Relaxed structures: In0.8125Ga0.1875As0.9375Sb0.0625/In0.6875Al0.25Ga0.0625As on InP(001)

Each layer is strained to the substrate's lattice, and an alloy is one quasirandom cell.

Bulk In0.8125Ga0.1875As0.9375Sb0.0625, strained in its (001) plane (In0.8125Ga0.1875As0.9375Sb0.0625), relaxed in r2SCAN+rVV10:
{"group": "Pm", "cell": {"a": 8.323, "b": 8.323, "c": 12.377, "beta": 90.0}, "sites": [["As", "1a", 0.2611, 0, 0.6803], ["As", "1a", 0.2631, 0, 0.1822], ["As", "1a", 0.7365, 0, 0.1821], ["As", "1a", 0.7385, 0, 0.6803], ["As", "1b", 0.2511, 0.5, 0.1898], ["As", "1b", 0.2622, 0.5, 0.682], ["As", "1b", 0.749, 0.5, 0.1898], ["As", "2c", 0.0008, 0.2458, 0.4325], ["As", "2c", 0.0033, 0.2485, 0.9353], ["As", "2c", 0.4974, 0.248, 0.45], ["As", "2c", 0.4975, 0.2368, 0.9467], ["Ga", "1a", 0.498, 0, 0.0645], ["Ga", "1a", 0.4992, 0, 0.5636], ["Ga", "1b", 0.4906, 0.5, 0.5579], ["In", "1a", 0.0015, 0, 0.0641], ["In", "1a", 0.9998, 0, 0.5622], ["In", "1b", 0.0001, 0.5, 0.0625], ["In", "1b", 0.0109, 0.5, 0.5549], ["In", "1b", 0.5002, 0.5, 0.0631], ["In", "2c", 0.2572, 0.2478, 0.8098], ["In", "2c", 0.2573, 0.2456, 0.3128], ["In", "2c", 0.7415, 0.2472, 0.3144], ["In", "2c", 0.7443, 0.2373, 0.8174], ["Sb", "1b", 0.7399, 0.5, 0.6832]]}

A superlattice of the two layers (6 Al, 47 As, 6 Ga, 36 In and 1 Sb atoms), relaxed in r2SCAN:
96
Lattice="8.3226 0 0 0 8.3226 0 0 0 36.6159" pbc="T T T"
In 0.018 0.027 0.781
In 4.144 0.028 0.792
In 0.005 4.138 0.772
Ga 4.15 4.142 0.779
As 6.13 4.137 2.242
As 2.187 4.156 2.238
As 6.233 0.021 2.339
As 2.088 0.006 2.374
In 2.138 2.127 3.881
In 6.173 2.103 3.905
In 2.137 6.197 3.868
In 6.173 6.219 3.864
As 0 6.203 5.348
As 0.007 2.121 5.366
As 4.14 2.1 5.575
As 4.146 6.221 5.558
In 0.089 8.319 6.87
Ga 4.085 8.319 6.905
Ga 4.157 4.163 6.981
In 8.316 4.166 6.97
As 2.173 4.163 8.426
As 6.143 4.162 8.433
As 2.184 8.321 8.443
Sb 6.157 8.321 8.463
In 2.139 2.098 10.031
In 2.139 6.224 10.031
In 6.194 2.185 10.129
In 6.193 6.137 10.129
As 0.028 2.096 11.59
As 0.029 6.225 11.585
As 4.139 2.192 11.733
As 4.137 6.129 11.728
In 0.021 4.164 13.19
Ga 4.143 4.164 13.198
In 4.166 8.319 13.169
In 8.32 8.319 13.158
As 6.137 4.172 14.644
As 2.189 4.165 14.671
As 2.088 8.318 14.728
As 6.236 8.31 14.741
In 2.139 2.096 16.265
In 6.182 2.106 16.262
In 2.137 6.224 16.28
In 6.179 6.214 16.305
As 0.001 2.101 17.742
As 0.014 6.223 17.785
As 4.16 2.078 17.936
As 4.138 6.241 17.979
In 0.027 0.019 19.311
Al 4.145 0.018 19.318
In 0.028 4.142 19.347
Ga 4.144 4.139 19.322
As 6.137 0.001 20.725
As 6.132 4.158 20.743
As 2.198 0.104 20.82
As 2.201 4.061 20.837
Al 2.157 2.077 22.309
In 6.169 2.075 22.31
In 2.156 6.246 22.299
In 6.157 6.246 22.303
As 0.099 2.082 23.663
As 8.317 6.243 23.751
As 4.061 2.078 23.9
As 4.156 6.244 23.99
In 0.014 0.023 25.287
Al 4.146 0.017 25.297
In 0.014 4.14 25.287
Al 4.146 4.144 25.296
As 6.131 0.011 26.731
As 6.132 4.15 26.734
As 2.191 0 26.755
As 2.19 4.16 26.757
In 2.157 2.079 28.331
In 6.162 2.079 28.329
In 2.152 6.243 28.334
In 6.159 6.244 28.331
As 0 2.069 29.775
As 0.004 6.253 29.801
As 4.158 2.074 30.021
As 4.143 6.247 30.044
In 0.024 4.147 31.337
In 0.025 0.015 31.378
Al 4.144 0.014 31.4
Ga 4.145 4.145 31.385
As 6.141 0 32.804
As 6.159 4.159 32.77
As 2.192 0.101 32.9
As 2.169 4.066 32.861
Al 2.129 2.101 34.358
In 6.195 2.096 34.363
In 2.127 6.227 34.357
In 6.186 6.225 34.356
As 0.1 2.082 35.758
As 4.062 2.178 35.893
As 8.316 6.247 35.854
As 4.159 6.148 35.992
